Relaxed crystal structures

ScSi3 (I4/mmm), relaxed in r2SCAN:
{"group": "I4/mmm", "cell": {"a": 3.685, "c": 21.238}, "sites": [["Sc", "4e", 0, 0, 0.1501], ["Si", "4d", 0, 0.5, 0.25], ["Si", "8g", 0, 0.5, 0.0554]]}

ScSi3 (Cmcm), relaxed in r2SCAN:
{"group": "Cmcm", "cell": {"a": 3.985, "b": 20.591, "c": 3.707}, "sites": [["Sc", "4c", 0, 0.1974, 0.25], ["Si", "4c", 0, 0.3295, 0.25], ["Si", "4c", 0, 0.5961, 0.25], ["Si", "4c", 0, 0.0336, 0.25]]}

ScSi3 (Imma), relaxed in r2SCAN:
{"group": "Imma", "cell": {"a": 3.753, "b": 3.757, "c": 20.417}, "sites": [["Sc", "4e", 0, 0.25, 0.5751], ["Si", "4e", 0, 0.25, 0.0332], ["Si", "4e", 0, 0.25, 0.1465], ["Si", "4e", 0, 0.25, 0.786]]}

ScSi3 (Cmcm), relaxed in r2SCAN:
{"group": "Cmcm", "cell": {"a": 3.883, "b": 39.836, "c": 3.658}, "sites": [["Sc", "4c", 0, 0.8521, 0.25], ["Sc", "4c", 0, 0.2223, 0.25], ["Si", "4c", 0, 0.018, 0.25], ["Si", "4c", 0, 0.5532, 0.25], ["Si", "4c", 0, 0.4059, 0.25], ["Si", "4c", 0, 0.0971, 0.25], ["Si", "4c", 0, 0.669, 0.25], ["Si", "4c", 0, 0.2926, 0.25]]}

ScSi3 (Pmma), relaxed in r2SCAN:
{"group": "Pmma", "cell": {"a": 3.76, "b": 3.907, "c": 103.995}, "sites": [["Sc", "2f", 0.25, 0.5, 0.9867], ["Sc", "2e", 0.25, 0, 0.9391], ["Sc", "2f", 0.25, 0.5, 0.8915], ["Sc", "2e", 0.25, 0, 0.8439], ["Sc", "2f", 0.25, 0.5, 0.7962], ["Sc", "2e", 0.25, 0, 0.0343], ["Sc", "2f", 0.25, 0.5, 0.0819], ["Sc", "2e", 0.25, 0, 0.1295], ["Sc", "2f", 0.25, 0.5, 0.1772], ["Sc", "2e", 0.25, 0, 0.2247], ["Si", "2e", 0.25, 0, 0.0076], ["Si", "2f", 0.25, 0.5, 0.0552], ["Si", "2e", 0.25, 0, 0.1028], ["Si", "2f", 0.25, 0.5, 0.1505], ["Si", "2e", 0.25, 0, 0.198], ["Si", "2f", 0.25, 0.5, 0.96], ["Si", "2e", 0.25, 0, 0.9124], ["Si", "2f", 0.25, 0.5, 0.8648], ["Si", "2e", 0.25, 0, 0.8172], ["Si", "2f", 0.25, 0.5, 0.77], ["Si", "2f", 0.25, 0.5, 0.2447], ["Si", "2e", 0.25, 0, 0.2574], ["Si", "2e", 0.25, 0, 0.7294], ["Si", "2f", 0.25, 0.5, 0.7166], ["Si", "2f", 0.25, 0.5, 0.2968], ["Si", "2e", 0.25, 0, 0.3096], ["Si", "2e", 0.25, 0, 0.677], ["Si", "2f", 0.25, 0.5, 0.6641], ["Si", "2f", 0.25, 0.5, 0.3492], ["Si", "2e", 0.25, 0, 0.3621], ["Si", "2e", 0.25, 0, 0.6245], ["Si", "2f", 0.25, 0.5, 0.6117], ["Si", "2f", 0.25, 0.5, 0.4017], ["Si", "2e", 0.25, 0, 0.4146], ["Si", "2e", 0.25, 0, 0.572], ["Si", "2f", 0.25, 0.5, 0.5592], ["Si", "2f", 0.25, 0.5, 0.4542], ["Si", "2e", 0.25, 0, 0.4671], ["Si", "2e", 0.25, 0, 0.5196], ["Si", "2f", 0.25, 0.5, 0.5067]]}

ScSi3 (I4/mmm), relaxed in r2SCAN:
{"group": "I4/mmm", "cell": {"a": 7.096, "c": 9.95}, "sites": [["Sc", "4e", 0, 0, 0.1696], ["Sc", "4d", 0, 0.5, 0.25], ["Si", "8i", 0.3234, 0, 0], ["Si", "16m", 0.3057, 0.3057, 0.1268]]}

ScSi (I41/amd), no spin, relaxed in r2SCAN:
{"group": "I4_1/amd", "origin": 2, "cell": {"a": 3.809, "c": 19.873}, "sites": [["Sc", "8e", 0, 0.25, 0.1795], ["Si", "8e", 0, 0.25, 0.0393]]}

ScSi3 (Pmma), relaxed in r2SCAN:
{"group": "Pmma", "cell": {"a": 3.75, "b": 3.923, "c": 41.507}, "sites": [["Sc", "2e", 0.25, 0, 0.0332], ["Sc", "2e", 0.25, 0, 0.795], ["Sc", "2f", 0.25, 0.5, 0.1527], ["Sc", "2f", 0.25, 0.5, 0.914], ["Si", "2e", 0.25, 0, 0.1001], ["Si", "2e", 0.25, 0, 0.32], ["Si", "2e", 0.25, 0, 0.4511], ["Si", "2e", 0.25, 0, 0.5824], ["Si", "2e", 0.25, 0, 0.7133], ["Si", "2e", 0.25, 0, 0.8617], ["Si", "2f", 0.25, 0.5, 0.2183], ["Si", "2f", 0.25, 0.5, 0.3519], ["Si", "2f", 0.25, 0.5, 0.4832], ["Si", "2f", 0.25, 0.5, 0.6145], ["Si", "2f", 0.25, 0.5, 0.745], ["Si", "2f", 0.25, 0.5, 0.9808]]}
